Relaxed surfaces of BiCu3Se4 (I-42m)

Miller indices refer to the conventional cell with roughly a = 5.8 Å, c = 11.5 Å. A slab's termination, or an adsorbate's site, needn't be the most stable one. Unless it was free, the lattice is the bulk crystal's, which may come from another functional.

A (102) slab (6 Bi, 18 Cu and 24 Se atoms), relaxed in r2SCAN:
48
Lattice="5.7347 0 0 0 16.1496 0 0 0 24.996" pbc="T T F"
Bi 5.396 0.014 7.251
Se 1.231 5.988 7.438
Se 1.415 14.155 7.403
Se 1.492 1.95 7.457
Se 1.279 10.214 7.596
Cu 0.53 8.117 8.017
Cu 0.242 12.216 7.963
Cu 0.402 3.906 8.089
Se 3.98 12.226 9.153
Cu 2.802 10.134 9.393
Cu 2.704 14.273 9.408
Cu 2.767 1.823 9.463
Se 4.306 3.688 9.52
Bi 2.923 6.073 9.536
Se 4.496 8.447 9.468
Se 4.225 16.089 9.694
Se 1.309 1.974 11.366
Cu 5.695 3.984 11.442
Bi 5.704 12.018 11.362
Cu 5.714 8.06 11.492
Se 1.673 9.79 11.505
Se 1.545 14.264 11.51
Cu 0.041 16.109 11.518
Se 1.233 5.987 11.72
Se 4.101 8.055 13.276
Se 4.54 4.252 13.491
Cu 2.846 5.983 13.504
Cu 2.908 14.084 13.478
Se 4.412 15.928 13.486
Bi 2.837 2.024 13.634
Cu 2.828 10.059 13.554
Se 4.176 12.069 13.63
Se 1.357 14.103 15.303
Se 1.628 5.595 15.528
Bi 0.056 7.97 15.46
Se 1.439 10.355 15.476
Cu 5.634 12.219 15.533
Cu 5.67 3.908 15.603
Cu 5.571 15.919 15.588
Se 1.113 1.816 15.843
Cu 3.27 10.137 16.907
Cu 3.109 1.827 17.033
Cu 3.398 5.926 16.979
Se 4.146 3.829 17.4
Se 4.359 12.093 17.539
Se 4.098 8.055 17.558
Se 4.283 16.038 17.593
Bi 2.529 14.028 17.745

A (110) slab (3 Bi, 9 Cu and 12 Se atoms), relaxed in r2SCAN with the first 8 atoms held:
24
Lattice="6.9828 0 0 -2.2731 6.6025 0 0 0 24.8258" pbc="T T F"
Bi 0 0 11.285
Se 2.591 0.923 11.285
Cu 2.355 3.301 11.285
Se 4.68 3.853 11.285
Se 1.074 4.215 13.084
Cu 3.491 0 13.313
Cu -1.137 3.301 13.313
Se 5.702 0.914 13.541
Bi 2.155 3.444 7.065
Se 2.347 0.763 7.242
Se 4.752 4.135 7.242
Cu -1.991 6.401 7.776
Se 5.659 0.945 9.034
Cu 3.451 0.028 9.229
Cu 5.807 3.33 9.229
Se 1.097 4.198 9.446
Se 2.231 0.543 15.275
Se 4.923 4.317 15.275
Bi 2.347 3.307 15.363
Cu 6.873 0.078 15.507
Cu -0.828 3.14 16.851
Cu 1.471 6.364 16.851
Se 5.642 0.956 17.274
Se 1.092 4.202 17.597

A (112) slab (4 Bi, 12 Cu and 16 Se atoms), relaxed in r2SCAN with the first 16 atoms held:
32
Lattice="6.9828 0 0 0 8.1101 0 0 0 25.2865" pbc="T T F"
Bi 2.273 0 10.531
Cu 5.764 2.028 10.531
Cu 2.273 4.055 10.531
Cu 5.764 6.083 10.531
Se 6.93 4.055 11.083
Se 3.554 2.256 11.445
Se 3.554 5.854 11.445
Se 6.665 0 11.454
Cu 6.901 0 13.832
Cu 3.41 2.028 13.832
Bi 6.901 4.055 13.832
Cu 3.41 6.083 13.832
Se 4.575 0 14.384
Se 1.199 1.799 14.746
Se 1.199 6.311 14.746
Se 4.31 4.055 14.755
Bi 4.653 4.055 6.889
Se 2.284 0 7.584
Cu 4.59 0 7.785
Cu 1.16 2.019 7.773
Cu 1.16 6.091 7.773
Se 5.835 1.95 8.113
Se 2.244 4.055 8.105
Se 5.835 6.161 8.113
Bi 4.554 0 17.14
Cu 1.106 2.063 17.144
Cu 1.106 6.047 17.144
Cu 4.5 4.055 17.151
Se 2.218 4.055 17.688
Se 5.835 2.237 17.94
Se 5.835 5.873 17.94
Se 1.982 0 17.983

A (111) slab (6 Bi, 18 Cu and 24 Se atoms), relaxed in r2SCAN with the first 20 atoms held:
48
Lattice="8.1101 0 0 -4.055 12.0709 0 0 0 25.4918" pbc="T T F"
Se 1.799 0.119 10.623
Se 6.311 0.119 10.623
Cu -2.028 7.35 11.049
Cu 2.028 7.35 11.049
Se 4.055 8.623 11.261
Se 0 8.469 11.691
Bi 0 3.992 12.004
Cu 4.055 3.992 12.004
Se 2.256 5.474 12.533
Se 5.854 5.474 12.533
Cu 2.028 0.634 12.959
Cu 6.083 0.634 12.959
Se 4.055 1.906 13.171
Se 0 1.753 13.6
Cu 0 9.346 13.914
Bi 4.055 9.346 13.914
Se -1.799 10.828 14.442
Se 1.799 10.828 14.442
Cu 2.028 5.988 14.869
Cu 6.083 5.988 14.869
Se 0 9.955 7.439
Se 4.055 10.003 7.697
Bi 4.055 5.297 7.822
Cu -2.043 8.947 7.834
Cu 2.043 8.947 7.834
Cu 0 5.535 8.688
Se -1.967 6.771 8.708
Se 1.967 6.771 8.708
Se 0 3.273 9.131
Cu 2.003 2.189 9.629
Cu 6.107 2.189 9.629
Se 4.055 3.311 9.666
Cu 4.055 10.71 9.922
Bi 0 10.698 10.049
Se 0 7.285 15.138
Se 4.055 7.081 15.513
Bi 4.055 2.693 15.816
Cu 0 2.598 15.86
Se 1.792 4.107 16.316
Se 6.318 4.107 16.316
Cu -2.03 11.427 16.737
Cu 2.03 11.427 16.737
Se 0 0.54 16.938
Se 4.055 0.453 17.316
Cu 4.055 8.576 17.333
Bi 0 7.792 17.815
Se -2.057 9.475 18.151
Se 2.057 9.475 18.151
